Relaxed surfaces of SrBe3O4 (P-62c)

Miller indices refer to the conventional cell with roughly a = 4.6 Å, c = 8.9 Å. A slab's termination, or an adsorbate's site, needn't be the most stable one. Unless it was free, the lattice is the bulk crystal's, which may come from another functional.

A (10-10) slab (12 Be, 16 O and 4 Sr atoms), relaxed in r2SCAN:
32
Lattice="4.587 0 0 0 8.9173 0 0 0 22.0294" pbc="T T F"
O 1.392 0.351 7.731
O 1.392 4.108 7.731
Sr 4.422 2.229 7.783
Be 0.313 5.19 8.067
O 0.435 6.688 8.126
Be 0.313 8.186 8.067
Be 2.237 0.04 8.965
Be 2.237 4.419 8.965
O 3.772 4.5 8.996
O 3.772 8.876 8.996
Be 4.529 0.622 10.346
O 4.492 2.229 10.267
Be 4.529 3.836 10.346
O 1.478 4.473 10.349
O 1.478 8.903 10.349
Sr 4.499 6.688 10.519
Sr 2.206 2.229 11.51
O 3.771 0.015 11.681
O 3.771 4.444 11.681
Be 2.235 5.081 11.684
Be 2.235 8.295 11.684
O 2.199 6.688 11.762
O 1.478 0.041 13.034
O 1.478 4.417 13.034
Be 4.531 4.499 13.064
Be 4.531 8.877 13.064
O 2.729 2.229 13.904
Be 2.606 0.731 13.963
Be 2.606 3.728 13.963
Sr 2.128 6.688 14.247
O 3.685 4.809 14.298
O 3.685 8.567 14.298

A (10-10) slab with F added as an adsorbate (24 Be, 1 F, 32 O and 8 Sr atoms, net moment 1 μB), relaxed in r2SCAN with the first 32 atoms held:
65
Lattice="-9.174 0 0 -4.587 -8.9173 0 0 0 22.0294" pbc="T T F"
O -12.37 -8.567 6.481
O -7.783 -8.567 6.481
Sr -9.339 -6.688 6.533
Sr -4.752 -6.688 6.533
O -7.783 -4.809 6.481
O -3.196 -4.809 6.481
Be -8.861 -3.728 6.817
Be -4.274 -3.728 6.817
Be -8.861 -0.731 6.817
Be -4.274 -0.731 6.817
O -8.739 -2.229 6.876
O -4.152 -2.229 6.876
Be -11.524 -8.877 7.715
Be -6.937 -8.877 7.715
Be -6.937 -4.499 7.715
Be -2.35 -4.499 7.715
O -9.989 -4.417 7.746
O -5.402 -4.417 7.746
O -5.402 -0.041 7.746
O -0.815 -0.041 7.746
O -9.269 -6.688 9.017
O -4.682 -6.688 9.017
Be -9.232 -8.295 9.096
Be -4.645 -8.295 9.096
Be -9.232 -5.081 9.096
Be -4.645 -5.081 9.096
O -7.696 -4.444 9.099
O -3.109 -4.444 9.099
O -7.696 -0.015 9.099
O -3.109 -0.015 9.099
Sr -9.262 -2.229 9.269
Sr -4.675 -2.229 9.269
Sr -11.55 -6.691 10.216
Sr -6.963 -6.685 10.216
O -10.002 -8.895 10.431
O -5.413 -8.877 10.426
O -10 -4.5 10.426
O -5.414 -4.481 10.431
Be -6.941 -3.817 10.432
Be -6.941 -0.642 10.432
Be -2.355 -3.82 10.465
O -6.951 -2.229 10.481
O -2.333 -2.229 10.545
Be -2.355 -0.639 10.465
O -7.72 -8.859 11.767
Be -4.662 -8.869 11.803
Be -9.248 -4.508 11.802
O -3.133 -4.515 11.767
O -7.718 -4.449 11.769
Be -4.659 -4.419 11.817
O -7.719 -0.01 11.769
Be -4.659 -0.038 11.817
Be -11.251 -8.244 12.725
Be -6.709 -8.128 12.71
O -11.288 -6.747 12.691
O -6.7 -6.629 12.691
Be -11.296 -5.247 12.711
Be -6.664 -5.132 12.726
O -10.086 -4.418 13.058
O -5.495 -4.212 13.072
O -5.495 -0.245 13.071
O -0.913 -0.042 13.059
Sr -6.93 -2.229 13.152
Sr -1.807 -2.23 13.393
F -8.876 -2.231 14.339

A (10-10) slab with F added as an adsorbate (24 Be, 1 F, 32 O and 8 Sr atoms, net moment 1 μB), relaxed in r2SCAN with the first 32 atoms held:
65
Lattice="-9.174 0 0 -4.587 -8.9173 0 0 0 22.0294" pbc="T T F"
O -12.37 -8.567 6.481
O -7.783 -8.567 6.481
Sr -9.339 -6.688 6.533
Sr -4.752 -6.688 6.533
O -7.783 -4.809 6.481
O -3.196 -4.809 6.481
Be -8.861 -3.728 6.817
Be -4.274 -3.728 6.817
Be -8.861 -0.731 6.817
Be -4.274 -0.731 6.817
O -8.739 -2.229 6.876
O -4.152 -2.229 6.876
Be -11.524 -8.877 7.715
Be -6.937 -8.877 7.715
Be -6.937 -4.499 7.715
Be -2.35 -4.499 7.715
O -9.989 -4.417 7.746
O -5.402 -4.417 7.746
O -5.402 -0.041 7.746
O -0.815 -0.041 7.746
O -9.269 -6.688 9.017
O -4.682 -6.688 9.017
Be -9.232 -8.295 9.096
Be -4.645 -8.295 9.096
Be -9.232 -5.081 9.096
Be -4.645 -5.081 9.096
O -7.696 -4.444 9.099
O -3.109 -4.444 9.099
O -7.696 -0.015 9.099
O -3.109 -0.015 9.099
Sr -9.262 -2.229 9.269
Sr -4.675 -2.229 9.269
Sr -6.958 -6.7 10.248
Sr -11.544 -6.637 10.298
O -9.998 -8.894 10.443
O -5.41 -8.908 10.434
O -10 -4.481 10.396
O -5.4 -4.461 10.416
Be -6.939 -3.846 10.433
Be -6.945 -0.602 10.439
Be -2.358 -3.839 10.458
O -2.405 -2.238 10.543
Be -2.363 -0.642 10.463
O -7.005 -2.217 10.554
O -7.699 -4.575 11.73
Be -9.232 -4.469 11.748
O -7.717 -8.883 11.807
O -12.296 -8.786 11.791
O -3.105 -4.528 11.773
Be -4.642 -4.404 11.807
Be -4.661 -0.044 11.828
Be -0.075 -0.024 11.819
Be -6.579 -8.212 12.727
O -6.441 -6.711 12.652
Be -6.58 -5.21 12.688
Be -11.211 -8.183 12.78
O -11.113 -6.638 12.826
O -9.983 -4.086 12.986
O -5.549 -4.091 12.998
Sr -7.111 -2.267 13.02
Be -11.33 -5.026 13.111
O -0.901 -0.362 13.054
O -5.526 -0.297 13.073
Sr -2.475 -2.293 13.157
F -2.859 -4.442 14.338

A (10-10) slab with F added as an adsorbate (24 Be, 1 F, 32 O and 8 Sr atoms, net moment 1 μB), relaxed in r2SCAN with the first 32 atoms held:
65
Lattice="-9.174 0 0 -4.587 -8.9173 0 0 0 22.0294" pbc="T T F"
O -12.37 -8.567 6.481
O -7.783 -8.567 6.481
Sr -9.339 -6.688 6.533
Sr -4.752 -6.688 6.533
O -7.783 -4.809 6.481
O -3.196 -4.809 6.481
Be -8.861 -3.728 6.817
Be -4.274 -3.728 6.817
Be -8.861 -0.731 6.817
Be -4.274 -0.731 6.817
O -8.739 -2.229 6.876
O -4.152 -2.229 6.876
Be -11.524 -8.877 7.715
Be -6.937 -8.877 7.715
Be -6.937 -4.499 7.715
Be -2.35 -4.499 7.715
O -9.989 -4.417 7.746
O -5.402 -4.417 7.746
O -5.402 -0.041 7.746
O -0.815 -0.041 7.746
O -9.269 -6.688 9.017
O -4.682 -6.688 9.017
Be -9.232 -8.295 9.096
Be -4.645 -8.295 9.096
Be -9.232 -5.081 9.096
Be -4.645 -5.081 9.096
O -7.696 -4.444 9.099
O -3.109 -4.444 9.099
O -7.696 -0.015 9.099
O -3.109 -0.015 9.099
Sr -9.262 -2.229 9.269
Sr -4.675 -2.229 9.269
Sr -11.52 -6.687 10.107
Sr -6.962 -6.685 10.268
O -5.387 -8.91 10.431
O -10.01 -4.457 10.39
Be -2.332 -3.865 10.443
Be -2.353 -0.614 10.446
O -5.376 -0.027 10.41
O -5.41 -4.467 10.452
Be -7.008 -3.839 10.499
Be -6.927 -0.564 10.456
O -7.041 -2.205 10.6
O -2.443 -2.244 10.574
Be -4.575 -8.866 11.803
Be -9.234 -8.784 11.816
O -7.673 -8.822 11.793
O -12.213 -8.62 11.759
Be -9.39 -4.986 11.779
O -3.078 -4.663 11.813
O -7.81 -4.627 11.823
Be -4.651 -4.445 11.842
O -10.165 -6.516 12.089
Be -6.501 -8.158 12.703
O -6.326 -6.668 12.652
Be -6.595 -5.177 12.709
Be -11.032 -7.864 12.772
Be -11.236 -5.579 12.831
O -5.536 -4.034 13.017
Sr -2.547 -2.119 12.99
Sr -6.996 -2.045 13.015
O -0.851 -0.363 13.017
O -10.352 -4.226 13.088
O -5.468 -0.16 13.087
F -11.851 -6.739 13.714

A (10-10) slab (24 Be, 32 O and 8 Sr atoms), relaxed in r2SCAN with the first 32 atoms held:
64
Lattice="-9.174 0 0 -4.587 -8.9173 0 0 0 22.0294" pbc="T T F"
O -12.37 -8.567 6.481
O -7.783 -8.567 6.481
Sr -9.339 -6.688 6.533
Sr -4.752 -6.688 6.533
O -7.783 -4.809 6.481
O -3.196 -4.809 6.481
Be -8.861 -3.728 6.817
Be -4.274 -3.728 6.817
Be -8.861 -0.731 6.817
Be -4.274 -0.731 6.817
O -8.739 -2.229 6.876
O -4.152 -2.229 6.876
Be -11.524 -8.877 7.715
Be -6.937 -8.877 7.715
Be -6.937 -4.499 7.715
Be -2.35 -4.499 7.715
O -9.989 -4.417 7.746
O -5.402 -4.417 7.746
O -5.402 -0.041 7.746
O -0.815 -0.041 7.746
O -9.269 -6.688 9.017
O -4.682 -6.688 9.017
Be -9.232 -8.295 9.096
Be -4.645 -8.295 9.096
Be -9.232 -5.081 9.096
Be -4.645 -5.081 9.096
O -7.696 -4.444 9.099
O -3.109 -4.444 9.099
O -7.696 -0.015 9.099
O -3.109 -0.015 9.099
Sr -9.262 -2.229 9.269
Sr -4.675 -2.229 9.269
Sr -11.555 -6.688 10.259
Sr -6.969 -6.688 10.262
O -9.99 -8.903 10.43
O -5.403 -8.901 10.431
O -9.989 -4.474 10.43
O -5.403 -4.474 10.431
Be -6.939 -3.837 10.434
Be -2.352 -3.836 10.434
Be -6.939 -0.623 10.434
Be -2.352 -0.622 10.434
O -6.975 -2.23 10.512
O -2.388 -2.229 10.512
O -12.283 -8.877 11.785
O -7.696 -8.876 11.784
O -7.695 -4.499 11.784
O -3.108 -4.498 11.783
Be -9.23 -4.418 11.814
Be -4.643 -4.418 11.814
Be -4.644 -0.041 11.814
Be -0.056 -0.039 11.815
Be -11.154 -8.187 12.712
Be -6.569 -8.185 12.714
O -11.03 -6.688 12.652
O -6.446 -6.687 12.656
Be -11.153 -5.189 12.711
Be -6.568 -5.19 12.713
O -10.075 -4.108 13.048
O -5.488 -4.109 13.048
Sr -7.045 -2.23 12.997
Sr -2.456 -2.229 12.997
O -5.489 -0.352 13.048
O -0.902 -0.349 13.049

A (10-10) slab (24 Be, 32 O and 8 Sr atoms), relaxed in HSE06+D4 with the first 32 atoms held:
64
Lattice="-9.174 0 0 -4.587 -8.9173 0 0 0 22.0294" pbc="T T F"
O -12.37 -8.567 6.481
O -7.783 -8.567 6.481
Sr -9.339 -6.688 6.533
Sr -4.752 -6.688 6.533
O -7.783 -4.809 6.481
O -3.196 -4.809 6.481
Be -8.861 -3.728 6.817
Be -4.274 -3.728 6.817
Be -8.861 -0.731 6.817
Be -4.274 -0.731 6.817
O -8.739 -2.229 6.876
O -4.152 -2.229 6.876
Be -11.524 -8.877 7.715
Be -6.937 -8.877 7.715
Be -6.937 -4.499 7.715
Be -2.35 -4.499 7.715
O -9.989 -4.417 7.746
O -5.402 -4.417 7.746
O -5.402 -0.041 7.746
O -0.815 -0.041 7.746
O -9.269 -6.688 9.017
O -4.682 -6.688 9.017
Be -9.232 -8.295 9.096
Be -4.645 -8.295 9.096
Be -9.232 -5.081 9.096
Be -4.645 -5.081 9.096
O -7.696 -4.444 9.099
O -3.109 -4.444 9.099
O -7.696 -0.015 9.099
O -3.109 -0.015 9.099
Sr -9.262 -2.229 9.269
Sr -4.675 -2.229 9.269
Sr -11.553 -6.688 10.232
Sr -6.966 -6.688 10.232
O -9.99 -8.903 10.417
O -5.403 -8.903 10.417
O -9.99 -4.473 10.417
O -5.403 -4.473 10.417
Be -6.94 -3.836 10.42
Be -2.353 -3.836 10.42
Be -6.94 -0.623 10.42
Be -2.353 -0.623 10.42
O -6.964 -2.229 10.49
O -2.377 -2.229 10.49
O -12.284 -8.889 11.761
O -7.697 -8.889 11.761
O -7.697 -4.487 11.761
O -3.11 -4.487 11.761
Be -9.227 -4.423 11.794
Be -4.64 -4.423 11.794
Be -4.64 -0.036 11.794
Be -0.053 -0.036 11.794
O -11.046 -6.688 12.602
O -6.459 -6.688 12.602
Be -11.159 -8.183 12.674
Be -6.572 -8.183 12.674
Be -11.159 -5.193 12.674
Be -6.572 -5.193 12.674
O -10.078 -4.124 13.018
O -5.491 -4.124 13.018
Sr -6.998 -2.229 12.959
Sr -2.411 -2.229 12.959
O -5.491 -0.334 13.018
O -0.904 -0.334 13.018
